Relaxed structures from a DFT study of rutile TiO2; (100) film clamped to the lattice of WO2

They can include metastable forms, forms that only their symmetry keeps from distorting, and reference structures, such as a clean host or a free molecule. Many lattices were held, and may come from another functional. Learned potentials proposed many of the starting structures, and made any amorphous part.

A crystal, started in the rutile structure (TiO2), relaxed in LDA while clamped as a (100) film:
{"group": "C2", "cell": {"a": 8.944, "b": 11.02, "c": 6.602, "beta": 132.6}, "sites": [["O", "4c", 0.0505, 0.7492, 0.8185], ["O", "4c", 0.0511, 0.4972, 0.8179], ["O", "4c", 0.053, 0.9994, 0.8214], ["O", "4c", 0.0536, 0.2477, 0.8208], ["O", "4c", 0.2314, 0.6244, 0.6806], ["O", "4c", 0.2322, 0.3725, 0.6816], ["O", "4c", 0.2325, 0.8741, 0.6791], ["O", "4c", 0.2338, 0.1224, 0.6806], ["Ti", "4c", 0.2382, 0.2484, 0.4894], ["Ti", "4c", 0.2394, 0.6234, 0.9983], ["Ti", "4c", 0.2417, 0.9984, 0.4817], ["Ti", "4c", 0.2484, 0.8734, 0.9877]]}
